Relaxed structures from a DFT study of F on N's site in a stack of amorphous HfO2 between TiN(001) electrodes with 5.2 more O per nm²

They can include metastable forms and reference structures, such as a clean host or a free molecule. Learned potentials proposed many of the starting structures, and made any amorphous part.

A periodic cell (FHf53N64O118Ti65), relaxed in r2SCAN:
301
Lattice="10.79 0 0 0 10.79 0 0.7237 -0.3621 28.615" pbc="T T T"
Ti 10.085 3.137 0.049
N 2.094 10.219 0.022
Ti 4.337 10.67 0.024
N 3.889 1.916 0.131
N 9.675 5.218 0.085
N 2.998 6.076 0.109
N 7.203 6.886 0.128
Ti 2.493 8.162 0.061
N 8.852 9.379 0.118
N 6.341 0.26 0.204
N 10.467 1.097 0.227
N 7.981 2.728 0.227
N 1.353 3.548 0.197
N 5.539 4.409 0.176
N 0.512 7.715 0.165
N 4.754 8.582 0.165
Ti 6.384 0.287 2.239
N 8.417 0.662 2.22
Ti 10.446 1.038 2.237
N 1.776 1.493 2.186
Ti 3.899 1.922 2.217
N 5.934 2.321 2.213
Ti 7.97 2.731 2.227
N 10.071 3.155 2.201
N 3.444 3.987 2.172
Ti 5.532 4.385 2.239
N 7.603 4.817 2.192
Ti 9.656 5.25 2.25
N 0.947 5.646 2.193
Ti 3.014 6.059 2.218
N 5.106 6.49 2.185
Ti 7.207 6.892 2.23
N 9.246 7.309 2.191
Ti 0.487 7.758 2.214
N 2.596 8.152 2.163
Ti 4.713 8.561 2.208
N 6.778 8.973 2.193
Ti 8.865 9.384 2.215
N 0.104 9.802 2.237
Ti 2.121 10.229 2.206
N 4.26 10.633 2.173
Ti 1.38 3.547 2.254
N 6.346 0.253 4.346
N 10.492 1.085 4.35
Ti 1.782 1.496 4.321
N 3.855 1.911 4.334
Ti 10.08 3.15 4.325
N 1.362 3.571 4.344
Ti 3.426 3.982 4.3
N 5.517 4.399 4.313
Ti 7.611 4.808 4.333
N 9.669 5.236 4.323
Ti 0.941 5.646 4.328
N 3.021 6.064 4.314
Ti 5.101 6.499 4.328
N 7.18 6.899 4.317
N 0.527 7.73 4.326
Ti 2.614 8.147 4.312
N 4.683 8.566 4.31
Ti 6.756 8.986 4.346
N 8.832 9.394 4.333
N 2.189 10.218 4.312
Ti 4.263 10.629 4.3
Ti 8.415 0.679 4.372
Ti 5.935 2.303 4.359
N 8.004 2.739 4.352
Ti 9.247 7.316 4.359
Ti 10.897 9.813 4.381
Ti 5.509 4.367 6.288
Ti 6.328 0.257 6.429
Ti 10.494 1.098 6.447
Ti 1.378 3.553 6.414
Ti 9.677 5.223 6.391
Ti 3.013 6.024 6.422
Ti 7.187 6.896 6.42
Ti 0.539 7.752 6.423
Ti 4.667 8.599 6.384
Ti 8.817 9.41 6.44
Ti 2.21 10.258 6.427
N 4.271 10.637 6.446
N 8.417 0.675 6.503
N 1.781 1.509 6.486
Ti 3.857 1.914 6.486
N 5.928 2.327 6.52
Ti 8.006 2.74 6.483
N 10.087 3.163 6.471
N 3.45 3.98 6.484
N 7.586 4.814 6.497
N 0.947 5.648 6.468
N 5.101 6.472 6.466
N 9.254 7.327 6.491
N 2.606 8.147 6.462
N 6.747 8.978 6.503
N 10.912 9.815 6.505
F 5.528 4.344 8.447
N 10.53 1.096 8.537
N 3.837 1.925 8.504
N 7.979 2.763 8.512
N 9.658 5.251 8.5
N 3.013 6.021 8.451
Ti 5.087 6.634 8.527
N 7.188 6.874 8.46
N 4.653 8.554 8.54
N 2.213 10.234 8.511
N 6.336 0.232 8.617
N 1.375 3.566 8.59
N 0.552 7.766 8.556
Ti 2.614 8.141 8.623
N 8.81 9.401 8.565
Ti 7.819 4.868 8.694
Ti 0.934 5.663 8.707
Ti 9.215 7.403 8.651
Ti 10.945 9.845 8.653
Ti 8.475 0.662 8.833
Ti 1.772 1.485 8.843
Ti 5.977 2.121 8.776
Ti 6.71 8.968 8.777
Ti 10.124 3.136 8.893
Ti 3.255 3.959 8.89
Ti 4.217 10.656 9.03
O 5.099 6.042 10.285
O 5.756 2.505 10.52
O 0.686 5.797 10.493
O 2.689 7.958 10.502
O 0.28 9.794 10.527
O 8.644 0.846 10.572
O 9.991 3.418 10.597
O 3.688 3.815 10.641
O 7.66 4.906 10.576
O 9.345 7.385 10.567
O 6.405 8.518 10.6
O 4.159 0.247 10.723
O 1.83 1.46 10.728
Hf 0.674 7.841 11.276
Hf 5.836 4.377 11.41
Hf 9.651 5.247 11.596
Hf 4.435 7.543 11.585
Hf 7.961 8.442 11.93
Hf 3.694 2.019 11.962
Hf 0.95 0.182 12.102
O 7.363 10.403 12.397
Hf 8.411 1.368 12.486
O 7.241 2.954 12.561
O 1.615 9.113 12.648
O 5.555 6.103 12.7
O 10.916 6.567 12.71
O 9.755 8.936 12.7
O 8.325 6.497 12.822
O 3.02 6.77 12.846
O 10.408 1.383 12.997
O 2.355 3.454 13.028
O 4.543 8.972 12.956
O 4.807 3.641 13.052
O 2.511 0.849 13.176
O 9.979 4.163 13.181
O 4.952 1.147 13.584
O 7.006 8.299 13.745
Hf 3.335 5.127 13.944
Hf 6.094 10.128 14.016
Hf 0.648 3.265 14.123
Hf 9.763 7.466 14.142
Hf 2.835 8.595 14.237
Hf 6.251 2.795 14.45
Hf 6.66 6.317 14.434
O 7.499 1.102 14.463
O 7.388 4.468 14.715
O 1.581 4.925 14.991
O 0.811 7.802 14.974
Hf 3.308 0.931 15.197
O 4.919 5.227 15.224
O 4.38 9.842 15.236
O 1.883 10.106 15.251
O 3.196 6.989 15.48
O 9.26 8.888 15.518
O 1.701 2.099 15.587
O 8.557 6.475 15.553
O 10.147 3.307 15.822
O 10.091 0.658 15.865
O 4.749 2.394 15.884
O 6.831 9.942 16
O 6.189 7.324 16.193
Hf 11.006 9.564 16.293
O 7.365 2.712 16.445
Hf 8.701 4.521 16.374
Hf 8.198 0.727 16.533
Hf 1.364 6.477 16.544
Hf 4.562 6.386 17.076
Hf 7.893 8.218 17.059
O 3.539 0.418 17.202
Hf 11.152 2.004 17.154
O 10.484 5.511 17.18
Hf 5.079 9.812 17.302
O 0.619 8.035 17.537
Hf 5.667 2.743 17.703
O 4.009 8.235 17.682
O 8.976 9.898 17.762
O 0.779 0.068 17.853
O 6.447 0.78 17.912
O 5.764 4.752 17.853
O 2.731 5.798 17.879
O 9.347 1.678 18.137
O 8.408 4.315 18.343
O 8.184 6.684 18.304
O 6.501 8.856 18.495
O 1.737 2.228 18.624
Hf 2.638 0.415 19.043
Hf 9.957 5.89 19.104
O 4.512 2.03 19.234
O 10.68 3.933 19.438
O 4.92 6.474 19.373
O 4.547 10.23 19.442
Hf 10.075 10.488 19.423
O 6.807 2.836 19.644
Hf 6.868 5.477 19.595
Hf 8.879 2.853 19.861
O 9.673 8.378 19.875
Hf 6.278 0.655 19.987
Hf 2.918 6.105 20.009
O 0.92 6.54 19.999
O 1.308 9.899 19.98
O 2.946 4.105 20.144
O 8.309 0.661 20.336
Hf 5.247 8.355 20.258
O 10.586 1.511 20.482
Hf 1.273 2.96 20.616
O 8.669 5.067 20.63
O 7.137 7.287 20.594
O 3.061 8.014 20.782
O 2.655 1.337 20.866
Hf 4.46 3.035 21.021
Hf 0.776 8.317 21.081
O 5.66 4.651 21.329
O 6.426 9.754 21.269
Hf 8.485 8.471 21.612
O 10.153 9.899 21.579
O 5.523 1.432 21.747
O 8.904 2.881 21.969
O 0.587 4.306 22.039
O 2.984 5.908 22.139
O 9.874 7.137 22.129
O 5.217 7.414 22.16
Hf 9.576 0.965 22.363
O 3.875 9.989 22.414
O 3.03 2.993 22.558
Hf 9.435 4.992 22.658
Hf 2.724 0.814 22.871
O 0.701 1.401 23
O 1.401 8.363 23.024
O 8.142 10.311 22.961
Hf 3.471 7.857 23.071
Hf 5.807 -0.159 23.159
Hf 5.866 5.61 23.162
O 7.728 5.984 23.193
Hf 2.009 4.73 23.466
O 4.233 1.153 24.214
O 10.891 5.74 24.186
O 6.413 3.77 24.252
O 6.825 1.126 24.407
O 9.293 3.886 24.414
O 3.938 4.511 24.405
O 6.567 9.198 24.449
O 9.441 1.183 24.53
O 1.861 -0.044 24.574
O 2.413 6.613 24.615
O 4.964 6.8 24.575
O 9.651 8.836 24.605
O 4.022 9.08 24.687
O 1.215 3.351 24.848
Hf 11.22 7.717 24.765
Hf 4.869 2.828 25.111
Hf 8.299 10.171 25.119
Hf 11.397 1.455 25.219
Hf 7.921 2.626 25.244
Hf 10.498 4.612 25.951
Hf 5.58 8.271 25.952
Hf 3.673 5.781 26.07
Hf 2.951 9.932 26.109
O 1.226 8.833 26.366
O 6.235 2.526 26.57
O 10.174 6.668 26.565
O 10.247 -0.188 26.738
O 8.082 0.987 26.741
O 2.269 1.057 26.742
O 8.486 4.212 26.733
O 7.504 8.814 26.725
O 10.638 2.675 26.803
O 4.033 3.785 26.765
O 1.692 5.248 26.755
O 5.688 6.255 26.798
O 3.589 7.805 26.816
O 4.945 10.151 26.788
Ti 11.354 9.563 28.049
Ti 9.131 0.398 28.221
Ti 6.723 1.908 28.241
Ti 10.006 6.882 28.369
Ti 8.284 4.435 28.52
Ti 2.455 1.16 28.578
Ti 4.187 3.593 28.61
Ti 1.676 5.245 28.59
Ti 5.884 6.122 28.594
Ti 7.53 8.626 28.55

A periodic cell (FHf53N64O118Ti65), relaxed in r2SCAN:
301
Lattice="10.79 0 0 0 10.79 0 0.7237 -0.3621 28.615" pbc="T T T"
Ti 10.075 3.126 0.046
N 2.087 10.21 0.016
Ti 4.326 10.662 0.02
N 3.876 1.906 0.121
N 9.668 5.208 0.078
N 2.991 6.068 0.101
N 7.193 6.878 0.122
Ti 2.487 8.152 0.057
N 8.843 9.363 0.119
N 6.333 0.251 0.199
N 10.458 1.084 0.224
N 7.975 2.718 0.22
N 1.344 3.539 0.189
N 5.529 4.402 0.169
N 0.504 7.709 0.162
N 4.745 8.572 0.16
Ti 6.371 0.278 2.229
N 8.409 0.65 2.227
Ti 10.431 1.031 2.235
N 1.768 1.483 2.181
Ti 3.888 1.903 2.199
N 5.923 2.312 2.187
Ti 7.962 2.723 2.219
N 10.061 3.144 2.195
Ti 1.373 3.544 2.247
N 3.434 3.977 2.164
Ti 5.519 4.366 2.227
N 7.592 4.806 2.182
Ti 9.649 5.235 2.244
N 0.938 5.636 2.185
Ti 3.002 6.059 2.213
N 5.096 6.479 2.182
Ti 7.2 6.877 2.227
N 9.235 7.296 2.188
Ti 0.476 7.742 2.209
N 2.587 8.143 2.158
Ti 4.704 8.562 2.202
N 6.768 8.963 2.189
Ti 8.853 9.376 2.213
N 0.093 9.792 2.237
Ti 2.117 10.212 2.2
N 4.25 10.624 2.165
N 6.333 0.241 4.35
N 10.485 1.072 4.339
Ti 1.769 1.492 4.317
N 3.842 1.902 4.327
Ti 5.918 2.294 4.32
N 7.99 2.726 4.345
Ti 10.072 3.132 4.316
N 1.351 3.559 4.337
Ti 3.42 3.965 4.289
N 5.504 4.386 4.311
Ti 7.593 4.8 4.32
N 9.658 5.225 4.316
Ti 0.936 5.627 4.32
N 3.012 6.049 4.308
Ti 5.088 6.484 4.326
N 7.166 6.887 4.309
N 0.52 7.717 4.32
Ti 2.613 8.134 4.306
N 4.671 8.556 4.307
Ti 6.736 8.965 4.337
N 8.821 9.376 4.319
N 2.181 10.21 4.307
Ti 4.253 10.629 4.291
Ti 8.403 0.658 4.394
Ti 9.229 7.313 4.36
Ti 10.895 9.808 4.377
Ti 5.496 4.307 6.301
Ti 10.504 1.095 6.42
N 5.904 2.322 6.424
Ti 1.361 3.556 6.406
Ti 9.671 5.21 6.386
Ti 2.995 6.022 6.413
N 5.085 6.459 6.45
Ti 7.169 6.863 6.403
Ti 0.538 7.724 6.415
Ti 4.665 8.597 6.382
Ti 8.805 9.354 6.41
Ti 2.208 10.236 6.416
Ti 6.287 0.298 6.468
N 8.418 0.652 6.52
N 1.765 1.498 6.47
Ti 3.853 1.909 6.54
Ti 7.964 2.757 6.471
N 10.074 3.147 6.46
N 3.437 3.967 6.477
N 7.564 4.803 6.485
N 0.937 5.633 6.467
N 9.243 7.299 6.482
N 2.601 8.135 6.455
N 6.737 8.962 6.485
N 10.91 9.794 6.493
N 4.259 10.638 6.455
N 2.999 6.017 8.443
N 3.717 1.92 8.498
N 7.982 2.809 8.485
F 5.497 4.365 8.459
N 9.639 5.227 8.498
Ti 5.058 6.588 8.505
N 7.168 6.86 8.455
N 4.64 8.54 8.535
N 2.205 10.219 8.506
N 6.328 0.177 8.56
Ti 8.585 0.52 8.553
N 10.501 1.077 8.561
N 1.357 3.56 8.591
Ti 9.2 7.382 8.63
N 0.547 7.743 8.554
Ti 2.621 8.119 8.621
N 8.812 9.363 8.572
Ti 10.981 9.801 8.642
Ti 7.779 4.875 8.678
Ti 0.935 5.644 8.716
Ti 1.737 1.494 8.842
Ti 6.674 8.892 8.779
Ti 10.1 3.138 8.89
Ti 3.269 3.906 8.873
Ti 4.196 -0.091 8.969
Ti 6.569 1.844 9.498
O 5.069 6.096 10.307
O 8.049 1.115 10.408
O 0.655 5.777 10.498
O 2.654 7.966 10.503
O 11.038 9.8 10.53
O 9.924 3.374 10.602
O 3.682 3.885 10.637
O 7.596 4.878 10.567
O 9.32 7.345 10.568
O 6.39 8.511 10.612
O 4.184 0.231 10.666
O 1.864 1.482 10.73
O 5.591 2.474 10.866
Hf 0.632 7.832 11.292
Hf 5.772 4.494 11.452
Hf 9.631 5.213 11.612
Hf 4.408 7.616 11.561
Hf 7.954 8.39 11.935
Hf 3.704 2.087 11.966
Hf 0.999 0.186 12.08
Hf 8.372 1.381 12.443
O 7.42 10.372 12.38
O 7.291 3.021 12.618
O 1.611 9.111 12.648
O 5.53 6.157 12.728
O 10.913 6.529 12.723
O 9.76 8.864 12.678
O 8.313 6.461 12.842
O 10.339 1.283 12.855
O 3.027 6.817 12.857
O 4.547 9.024 12.947
O 2.375 3.505 13.043
O 4.804 3.71 13.118
O 2.531 0.876 13.187
O 10.002 4.12 13.182
O 4.976 1.176 13.589
O 7.006 8.302 13.754
Hf 3.365 5.189 13.963
Hf 6.114 10.147 14.009
Hf 0.706 3.355 14.183
Hf 9.777 7.456 14.156
Hf 2.845 8.624 14.237
O 7.519 1.107 14.426
Hf 6.28 2.813 14.451
Hf 6.657 6.345 14.47
O 7.382 4.503 14.768
O 1.598 4.981 15.013
O 0.819 7.823 14.977
Hf 3.332 0.957 15.194
O 4.405 9.863 15.235
O 1.899 10.136 15.245
O 4.926 5.286 15.26
O 3.206 7.035 15.499
O 9.273 8.905 15.508
O 1.719 2.127 15.598
O 8.56 6.502 15.574
O 10.109 0.701 15.849
O 4.764 2.421 15.891
O 10.177 3.362 15.859
O 6.852 9.965 15.991
O 6.198 7.366 16.219
Hf 11.015 9.605 16.274
O 7.389 2.71 16.438
Hf 8.707 4.553 16.401
Hf 8.217 0.74 16.521
Hf 1.379 6.539 16.581
Hf 4.577 6.41 17.102
Hf 7.916 8.233 17.073
O 3.559 0.43 17.199
Hf 11.165 2.034 17.173
O 10.493 5.573 17.202
Hf 5.102 9.827 17.299
O 0.671 8.111 17.542
Hf 5.686 2.753 17.703
O 4.03 8.258 17.716
O 9.002 9.917 17.747
O 0.792 0.095 17.847
O 6.461 0.79 17.908
O 5.785 4.764 17.858
O 2.747 5.816 17.888
O 9.359 1.683 18.139
O 8.189 6.682 18.307
O 8.421 4.316 18.359
O 6.528 8.884 18.504
O 1.756 2.241 18.634
Hf 2.653 0.423 19.036
Hf 9.958 5.89 19.134
O 4.524 2.042 19.228
O 10.692 3.934 19.44
O 4.931 6.479 19.381
O 4.561 10.246 19.445
Hf 10.094 10.495 19.418
O 6.821 2.834 19.648
Hf 6.872 5.479 19.606
Hf 8.89 2.851 19.868
O 9.681 8.388 19.864
Hf 6.293 0.658 19.985
Hf 2.929 6.108 20.019
O 0.932 6.55 19.989
O 1.32 9.909 19.974
O 2.954 4.109 20.143
O 8.324 0.659 20.336
Hf 5.253 8.365 20.257
O 10.599 1.513 20.482
Hf 1.288 2.959 20.632
O 8.669 5.06 20.642
O 7.146 7.291 20.594
O 3.065 8.021 20.784
O 2.673 1.336 20.863
Hf 4.466 3.033 21.019
Hf 0.789 8.325 21.077
O 5.664 4.652 21.329
O 6.435 9.756 21.268
Hf 8.496 8.477 21.608
O 10.169 9.899 21.579
O 5.534 1.434 21.744
O 8.913 2.876 21.974
O 0.588 4.315 22.037
O 2.988 5.91 22.139
O 9.879 7.131 22.108
O 5.221 7.414 22.154
Hf 9.584 0.962 22.364
O 3.886 9.988 22.412
O 3.018 2.998 22.546
Hf 9.437 4.989 22.666
Hf 2.732 0.81 22.868
O 0.711 1.409 22.992
O 1.405 8.361 23.022
O 8.15 10.308 22.958
Hf 3.477 7.858 23.07
Hf 5.817 -0.158 23.154
Hf 5.868 5.609 23.166
O 7.731 5.983 23.2
Hf 2.01 4.733 23.466
O 4.238 1.161 24.204
O 10.888 5.74 24.187
O 6.419 3.769 24.252
O 6.834 1.122 24.403
O 9.3 3.877 24.415
O 3.944 4.51 24.397
O 6.567 9.197 24.447
O 9.451 1.175 24.529
O 1.863 -0.045 24.567
O 2.412 6.609 24.612
O 4.962 6.802 24.569
O 9.649 8.823 24.592
O 4.018 9.079 24.686
O 1.222 3.353 24.845
Hf 11.222 7.713 24.763
Hf 4.875 2.829 25.111
Hf 8.305 10.164 25.12
Hf 11.405 1.461 25.213
Hf 7.927 2.619 25.247
Hf 5.578 8.27 25.949
Hf 10.496 4.61 25.954
Hf 3.671 5.777 26.067
Hf 2.946 9.926 26.108
O 1.222 8.827 26.362
O 6.236 2.522 26.57
O 10.167 6.666 26.562
O 10.232 -0.213 26.737
O 8.08 0.978 26.737
O 2.259 1.051 26.737
O 8.483 4.21 26.728
O 7.502 8.808 26.723
O 10.634 2.668 26.796
O 4.027 3.78 26.758
O 1.687 5.245 26.75
O 5.684 6.25 26.792
O 3.585 7.799 26.811
O 4.94 10.145 26.783
Ti 11.349 9.548 28.051
Ti 9.124 0.382 28.216
Ti 6.718 1.901 28.243
Ti 9.995 6.876 28.366
Ti 8.276 4.429 28.517
Ti 2.445 1.151 28.575
Ti 4.176 3.586 28.607
Ti 1.667 5.236 28.587
Ti 5.876 6.113 28.588
Ti 7.522 8.613 28.551

A periodic cell (FHf53N64O118Ti65), relaxed in r2SCAN:
301
Lattice="10.79 0 0 0 10.79 0 0.7237 -0.3621 28.615" pbc="T T T"
Ti 3.447 3.938 0.002
N 2.104 10.217 0.038
Ti 4.338 10.672 0.05
N 3.894 1.914 0.142
Ti 10.089 3.13 0.077
N 9.678 5.212 0.101
N 3.001 6.07 0.112
N 7.21 6.88 0.136
Ti 2.508 8.153 0.087
N 8.858 9.374 0.133
N 6.351 0.261 0.222
N 10.469 1.089 0.248
N 7.985 2.725 0.245
N 1.366 3.545 0.224
N 5.548 4.407 0.176
N 0.523 7.703 0.185
N 4.763 8.569 0.178
N 8.423 0.656 2.241
N 1.784 1.488 2.215
N 10.076 3.147 2.228
N 3.458 3.98 2.198
Ti 5.536 4.371 2.184
N 7.604 4.811 2.219
N 0.955 5.637 2.218
Ti 3.039 6.046 2.235
N 5.115 6.473 2.2
N 9.252 7.3 2.205
Ti 0.497 7.741 2.228
N 2.608 8.145 2.176
Ti 4.722 8.563 2.222
N 6.788 8.964 2.21
Ti 8.868 9.376 2.241
Ti 2.133 10.221 2.223
N 4.27 10.628 2.19
Ti 6.395 0.274 2.26
Ti 10.447 1.045 2.268
Ti 3.915 1.924 2.252
N 5.941 2.321 2.253
Ti 7.96 2.732 2.263
Ti 1.388 3.543 2.27
Ti 9.668 5.237 2.272
Ti 7.204 6.871 2.255
N 0.111 9.794 2.259
N 3.866 1.911 4.348
N 5.525 4.397 4.283
N 9.662 5.227 4.34
N 3.044 6.055 4.314
N 7.188 6.879 4.336
N 0.542 7.721 4.333
Ti 2.636 8.144 4.319
N 4.699 8.544 4.322
N 8.837 9.378 4.349
N 2.203 10.212 4.318
Ti 4.282 10.638 4.308
N 6.352 0.259 4.364
Ti 8.412 0.67 4.391
N 10.489 1.08 4.362
Ti 1.785 1.491 4.371
Ti 5.929 2.373 4.44
N 8 2.736 4.378
Ti 10.07 3.158 4.358
N 1.378 3.566 4.35
Ti 3.498 3.986 4.379
Ti 7.547 4.79 4.413
Ti 0.961 5.637 4.373
Ti 5.133 6.425 4.376
Ti 9.257 7.293 4.369
Ti 6.758 8.954 4.367
Ti 0.117 9.798 4.395
Ti 6.37 0.192 6.449
Ti 10.464 1.059 6.446
Ti 1.335 3.537 6.43
Ti 9.711 5.242 6.408
Ti 3.085 6.017 6.396
Ti 7.166 6.85 6.429
Ti 0.556 7.755 6.433
Ti 4.676 8.621 6.397
Ti 2.218 10.233 6.425
N 8.414 0.659 6.529
N 1.784 1.493 6.502
Ti 3.934 1.914 6.451
N 5.956 2.24 6.549
Ti 7.952 2.743 6.481
N 10.073 3.151 6.522
N 3.379 3.955 6.487
N 7.683 4.827 6.512
N 0.98 5.656 6.464
N 5.103 6.54 6.455
N 9.267 7.316 6.509
N 2.624 8.14 6.462
N 6.765 8.942 6.53
Ti 8.824 9.396 6.456
N 10.918 9.801 6.518
N 4.284 10.636 6.469
F 5.543 4.338 8.449
N 3.049 6.026 8.428
N 10.52 1.084 8.536
N 3.862 1.883 8.483
N 7.998 2.755 8.549
Ti 3.341 3.971 8.521
N 9.678 5.255 8.526
Ti 0.965 5.688 8.526
Ti 5.098 6.551 8.464
N 7.199 6.853 8.486
N 4.676 8.52 8.539
N 2.231 10.215 8.506
N 6.346 0.234 8.62
Ti 1.803 1.457 8.591
Ti 5.955 2.147 8.644
N 1.397 3.572 8.595
Ti 7.796 4.854 8.575
Ti 9.23 7.368 8.638
N 0.576 7.745 8.61
Ti 2.654 8.125 8.591
N 8.819 9.384 8.605
Ti 10.939 9.827 8.648
Ti 10.096 3.106 8.715
Ti 6.723 8.927 8.735
Ti 8.472 0.674 8.853
Ti 4.236 10.634 8.924
O 5.083 5.962 10.3
O 5.584 2.596 10.519
O 3.338 3.77 10.505
O 0.881 5.614 10.545
O 2.728 7.948 10.501
O 0.322 9.823 10.548
O 8.662 0.93 10.605
O 10.34 3.426 10.584
O 7.721 4.853 10.595
O 9.42 7.343 10.584
O 6.39 8.465 10.636
O 4.182 0.147 10.69
O 1.826 1.637 10.731
Ti 1.484 3.777 10.828
Hf 0.749 7.865 11.276
Hf 5.929 4.395 11.424
Hf 9.592 5.294 11.546
Hf 4.507 7.56 11.504
Hf 3.884 1.865 11.723
Hf 7.988 8.453 11.906
Hf 0.985 0.253 12.082
O 7.392 10.413 12.397
Hf 8.4 1.382 12.513
O 7.166 2.945 12.564
O 1.903 3.791 12.645
O 1.658 9.184 12.625
O 5.533 6.089 12.717
O 10.914 6.559 12.668
O 9.778 8.938 12.707
O 8.316 6.503 12.797
O 3.017 6.823 12.817
O 10.421 1.415 13.005
O 4.609 3.624 12.987
O 4.575 8.95 12.959
O 2.536 1.051 13.123
O 9.834 4.148 13.138
O 5.001 1.119 13.514
O 7.045 8.304 13.727
Hf 3.326 5.205 13.917
Hf 6.101 10.119 14.007
Hf 0.506 3.295 14.129
Hf 9.769 7.47 14.123
Hf 2.865 8.595 14.2
Hf 6.187 2.811 14.441
Hf 6.662 6.329 14.42
O 7.479 1.131 14.477
O 7.359 4.467 14.703
O 0.822 7.8 14.939
O 1.591 4.891 14.959
Hf 3.287 0.949 15.148
O 4.908 5.204 15.201
O 4.369 9.872 15.21
O 1.87 10.14 15.166
O 3.195 6.952 15.426
O 1.668 2.135 15.523
O 8.552 6.471 15.528
O 9.271 8.874 15.523
O 10.071 0.673 15.846
O 10.096 3.339 15.815
O 4.715 2.382 15.863
O 6.822 9.942 15.992
O 6.182 7.318 16.172
Hf 11.017 9.584 16.25
O 7.326 2.733 16.445
Hf 8.646 4.552 16.392
Hf 8.176 0.746 16.533
Hf 1.351 6.484 16.536
Hf 11.144 2.009 17.139
Hf 4.552 6.381 17.059
Hf 7.878 8.23 17.059
O 3.503 0.424 17.176
O 10.471 5.53 17.185
Hf 5.052 9.82 17.285
O 0.667 8.072 17.496
O 3.981 8.236 17.601
Hf 5.637 2.744 17.701
O 0.765 0.078 17.824
O 5.749 4.754 17.847
O 8.949 9.915 17.754
O 6.423 0.787 17.898
O 2.721 5.799 17.858
O 9.341 1.702 18.117
O 8.166 6.674 18.281
O 8.391 4.315 18.357
O 6.471 8.854 18.477
O 1.712 2.234 18.614
Hf 2.622 0.421 19.029
Hf 9.936 5.882 19.122
O 4.486 2.025 19.228
O 4.898 6.493 19.354
O 4.524 10.222 19.422
Hf 10.063 10.486 19.412
O 10.662 3.939 19.456
O 6.783 2.831 19.631
Hf 6.845 5.48 19.601
Hf 8.861 2.849 19.865
O 9.658 8.379 19.854
Hf 6.261 0.653 19.981
Hf 2.905 6.103 20.007
O 0.91 6.549 19.977
O 1.292 9.898 19.956
O 2.927 4.102 20.132
O 8.293 0.662 20.312
Hf 5.229 8.358 20.274
O 10.571 1.508 20.474
Hf 1.259 2.956 20.633
O 8.641 5.063 20.637
O 7.121 7.29 20.581
O 3.046 8.016 20.774
O 2.638 1.33 20.86
Hf 4.44 3.033 21.02
Hf 0.771 8.318 21.08
O 5.638 4.656 21.32
O 6.415 9.757 21.262
Hf 8.477 8.472 21.605
O 10.143 9.896 21.564
O 5.512 1.431 21.737
O 8.895 2.874 21.969
O 0.573 4.308 22.045
O 2.963 5.91 22.132
O 9.863 7.129 22.099
O 5.199 7.41 22.157
Hf 9.574 0.961 22.369
O 3.869 9.985 22.411
O 3.006 2.997 22.543
Hf 9.425 4.992 22.669
Hf 2.718 0.81 22.874
O 0.697 1.391 22.991
O 1.389 8.357 23.025
O 8.14 10.303 22.955
Hf 3.459 7.862 23.085
Hf 5.805 -0.157 23.168
Hf 5.851 5.604 23.173
O 7.714 5.987 23.19
Hf 1.998 4.737 23.476
O 4.24 1.165 24.197
O 10.884 5.744 24.19
O 6.408 3.771 24.251
O 6.833 1.12 24.403
O 9.288 3.888 24.418
O 3.931 4.512 24.403
O 9.444 1.179 24.535
O 6.566 9.2 24.454
O 1.87 -0.036 24.584
O 2.408 6.616 24.622
O 4.958 6.804 24.575
O 9.652 8.835 24.605
O 4.022 9.088 24.692
O 1.21 3.345 24.844
Hf 11.217 7.715 24.8
Hf 4.867 2.832 25.12
Hf 8.3 10.169 25.13
Hf 11.399 1.451 25.242
Hf 7.922 2.622 25.253
Hf 10.499 4.61 25.966
Hf 5.581 8.273 25.965
Hf 3.672 5.784 26.084
Hf 2.955 9.928 26.131
O 1.227 8.835 26.382
O 6.236 2.524 26.567
O 10.182 6.666 26.576
O 10.25 -0.181 26.748
O 8.081 0.989 26.75
O 8.495 4.202 26.739
O 7.508 8.818 26.732
O 2.271 1.052 26.758
O 10.654 2.675 26.82
O 4.031 3.784 26.769
O 1.693 5.241 26.763
O 5.689 6.253 26.797
O 3.593 7.805 26.823
O 4.948 10.146 26.803
Ti 11.355 9.566 28.074
Ti 9.14 0.398 28.242
Ti 6.738 1.892 28.239
Ti 10.008 6.876 28.397
Ti 8.304 4.429 28.53
Ti 2.463 1.144 28.602
Ti 1.681 5.248 28.604
Ti 5.899 6.131 28.597
Ti 7.54 8.622 28.563
